Relaxed point defects in Ti5B6 (Cmmm)

Each is one defect in a periodic cell, named by the atoms that it adds and removes. Nearby atoms may have rearranged, and its site needn't be the most stable one. Unless it was free, the lattice is the bulk crystal's, which may come from another functional.

Cu in place of one Ti atom (B54CuTi44), relaxed in r2SCAN:
99
Lattice="9.1104 0 -3.2649 0 0 9.7947 -7.592 -11.1018 0" pbc="T T T"
B -0.005 -10.222 -1.633
B 1.519 -9.363 -1.633
B -1.51 -9.286 -1.632
Cu 1.519 -6.735 -1.633
Ti 3.038 -4.333 -1.635
Ti 6.078 -4.32 -1.63
B 6.073 -1.808 -1.631
B 4.554 -0.883 -1.631
B 7.589 -0.886 -1.633
Ti -4.558 -11.097 -0.001
Ti -1.515 -11.1 0
Ti -3.037 -8.565 0
Ti 0.01 -8.563 -0.009
Ti 3.024 -8.564 -0.008
B -3.037 -6.047 0
B -0.007 -6.033 0.019
B 3.046 -6.03 0.022
B -1.517 -5.065 -0.007
B 1.519 -5.051 0.014
B 4.555 -5.065 -0.004
Ti -1.517 -2.541 -0.004
Ti 1.518 -2.547 -0.006
Ti 4.554 -2.538 -0.004
Ti 0.001 -0.001 -0.001
B -6.068 -10.223 1.632
B -3.037 -10.218 1.633
B 0 -10.215 1.627
B -4.563 -9.286 1.633
B -1.515 -9.294 1.629
B 1.518 -9.285 1.619
Ti -4.531 -6.778 1.636
Ti -1.514 -6.781 1.621
Ti 1.518 -6.778 1.645
Ti 0 -4.326 1.626
Ti 3.038 -4.327 1.628
Ti 6.074 -4.325 1.632
B 0 -1.812 1.632
B 3.038 -1.811 1.632
B 6.073 -1.809 1.633
B 1.522 -0.888 1.632
B 4.556 -0.881 1.631
B 7.592 -0.881 1.633
Ti -4.556 -11.099 3.265
Ti 1.518 -11.1 3.265
Ti -3.031 -8.564 3.263
Ti 0.001 -8.566 3.266
Ti 3.036 -8.566 3.264
B -3.037 -6.046 3.26
B 0.001 -6.043 3.265
B 3.036 -6.042 3.264
B -1.515 -5.06 3.265
B 1.519 -5.062 3.265
B 4.552 -5.06 3.264
Ti -1.519 -2.541 3.265
Ti 1.519 -2.536 3.266
Ti 4.556 -2.538 3.266
Ti -0.001 -0.002 3.266
Ti 6.074 -0.001 3.265
B -6.074 -10.215 4.892
B -3.037 -10.217 4.897
B 0.001 -10.216 4.902
B -4.557 -9.29 4.894
B -1.516 -9.29 4.901
B 1.519 -9.285 4.911
Ti -4.567 -6.781 4.882
Ti -1.507 -6.78 4.913
Ti 1.518 -6.777 4.884
Ti 0 -4.327 4.901
Ti 3.036 -4.325 4.904
Ti 6.07 -4.319 4.896
B 0 -1.807 4.897
B 3.036 -1.808 4.899
B 6.072 -1.805 4.896
B 1.518 -0.882 4.897
B 4.555 -0.879 4.899
B 7.593 -0.882 4.899
Ti -4.557 -11.1 6.53
Ti -1.518 -11.098 6.53
Ti -3.041 -8.564 6.533
Ti 0.012 -8.564 6.538
Ti 3.029 -8.563 6.539
B -3.038 -6.046 6.535
B -0.009 -6.031 6.509
B 3.043 -6.032 6.51
B -1.518 -5.064 6.535
B 1.518 -5.051 6.516
B 4.553 -5.064 6.536
Ti -1.517 -2.537 6.534
Ti 1.518 -2.543 6.535
Ti 4.552 -2.54 6.533
B -6.073 -10.216 8.167
B -3.037 -10.219 8.162
B -4.559 -9.294 8.165
Ti -4.56 -6.781 8.173
Ti -1.543 -6.777 8.158
Ti -0.002 -4.333 8.164
B -0.001 -1.807 8.162
B 3.037 -1.81 8.161
B 1.518 -0.881 8.163

Cu in place of one B atom (B53CuTi45), relaxed in r2SCAN:
99
Lattice="9.1104 0 -3.2649 0 0 9.7947 -7.592 -11.1018 0" pbc="T T T"
Ti 9.109 0 -3.263
B -0.001 -10.22 -1.631
B -1.519 -9.296 -1.633
B 1.518 -9.296 -1.633
Ti 1.516 -6.801 -1.617
Ti 3.124 -4.309 -1.579
Ti 6.063 -4.324 -1.63
B 6.073 -1.803 -1.632
B 4.557 -0.876 -1.629
B 7.591 -0.88 -1.632
Ti -4.554 -11.098 0.002
Ti 1.517 -11.099 -0.003
Ti -3.026 -8.571 0.002
Ti 0 -8.567 0.001
Ti 3.037 -8.565 -0.002
B -3.02 -6.047 0.007
B 0.002 -6.044 0.008
B 3.039 -6.046 0.008
B -1.523 -5.073 0.016
B 1.521 -5.06 -0.005
B 4.568 -5.073 0.013
Ti -1.527 -2.531 0.004
Ti 1.521 -2.535 0.006
Ti 4.56 -2.532 0.004
Ti 6.075 0.001 0
B -6.073 -10.221 1.634
B -3.035 -10.22 1.633
B 0 -10.217 1.631
B -4.553 -9.295 1.632
B -1.517 -9.294 1.633
B 1.518 -9.291 1.631
Ti -4.538 -6.79 1.639
Ti -1.517 -6.786 1.633
Ti 1.518 -6.782 1.632
Ti 0.006 -4.323 1.631
Ti 3.032 -4.324 1.634
Ti 6.084 -4.324 1.63
B -0.001 -1.807 1.632
B 3.038 -1.806 1.632
B 6.074 -1.803 1.632
B 1.519 -0.881 1.633
B 4.556 -0.879 1.633
B 7.59 -0.876 1.63
B 4.56 -5.073 3.249
Ti -4.554 -11.099 3.263
Ti -1.516 -11.1 3.265
Ti 1.516 -11.094 3.265
Ti -3.036 -8.567 3.264
Ti 0.001 -8.568 3.265
Ti 3.038 -8.567 3.264
B -3.037 -6.05 3.265
B -0.002 -6.046 3.257
B 3.034 -6.045 3.256
B -1.531 -5.074 3.252
B 1.516 -5.061 3.269
Ti -1.523 -2.532 3.261
Ti 1.516 -2.535 3.258
Ti 4.562 -2.532 3.26
Ti -0.086 -4.31 4.844
Ti 3.12 -4.308 4.843
B -6.074 -10.214 4.891
B -3.037 -10.218 4.894
B -0.002 -10.219 4.897
B -4.556 -9.292 4.894
B -1.519 -9.294 4.898
B 1.518 -9.295 4.9
Ti -4.557 -6.786 4.896
Ti -1.536 -6.79 4.89
Ti 1.519 -6.8 4.882
Ti 6.074 -4.327 4.897
B -0.002 -1.796 4.89
B 3.039 -1.797 4.89
B 6.073 -1.801 4.897
B 1.519 -0.871 4.881
B 4.557 -0.876 4.894
B 7.589 -0.876 4.9
Ti -4.554 -11.095 6.53
Ti -1.52 -11.1 6.529
Ti -3.047 -8.572 6.529
Ti 0.002 -8.569 6.53
Ti 3.035 -8.567 6.533
B -0.112 -6.145 6.53
B 3.148 -6.143 6.53
B -3.054 -6.047 6.522
B -1.546 -5.083 6.528
B 4.582 -5.082 6.532
Cu 1.518 -4.92 6.53
Ti -1.522 -2.533 6.53
Ti 1.518 -2.454 6.53
Ti 4.558 -2.533 6.529
B -6.074 -10.215 8.166
B -3.036 -10.219 8.164
B -4.554 -9.293 8.165
Ti -4.54 -6.788 8.156
Ti -1.534 -6.788 8.169
Ti -0.082 -4.308 8.218
B -0.003 -1.797 8.169
B 3.039 -1.795 8.169
B 1.518 -0.871 8.179
